Relaxed surfaces of ZnSb2 (Pna21)

Miller indices refer to the conventional cell with roughly a = 10.6 Å, b = 5.9 Å, c = 6.0 Å. A slab's termination, or an adsorbate's site, needn't be the most stable one. Unless it was free, the lattice is the bulk crystal's, which may come from another functional.

A (201) slab (24 Sb and 12 Zn atoms), relaxed in r2SCAN with the first 12 atoms held:
36
Lattice="5.9495 0 0 0 15.9127 0 0 0 24.1325" pbc="T T F"
Sb 4.566 5.174 11.09
Sb 4.359 13.13 11.09
Zn 5.373 7.677 11.261
Zn 3.551 15.634 11.261
Zn 0.576 3.436 11.558
Zn 2.399 11.392 11.558
Sb 5.424 1.206 12.444
Sb 3.5 9.162 12.444
Sb 2.45 4.787 12.891
Sb 0.525 12.743 12.891
Sb 1.384 7.419 13.043
Sb 1.591 15.376 13.043
Sb 4.24 0.582 6.713
Sb 4.684 8.538 6.713
Zn 5.089 2.789 7.729
Zn 3.835 10.746 7.729
Zn 2.793 7.327 8.032
Zn 0.182 15.283 8.032
Sb 3.458 4.75 8.49
Sb 5.466 12.706 8.49
Sb 2.478 0.355 8.932
Sb 0.496 8.311 8.932
Sb 1.385 2.969 9.108
Sb 1.59 10.926 9.108
Sb 4.369 1.595 15.075
Zn 3.739 4.142 15.128
Sb 4.555 9.551 15.075
Zn 5.186 12.099 15.128
Zn 2.268 0.033 15.546
Zn 0.706 7.989 15.546
Sb 5.693 5.586 16.076
Sb 3.231 13.543 16.076
Sb 1.612 3.85 16.89
Sb 1.363 11.807 16.89
Sb 0.447 1.268 16.979
Sb 2.528 9.224 16.979
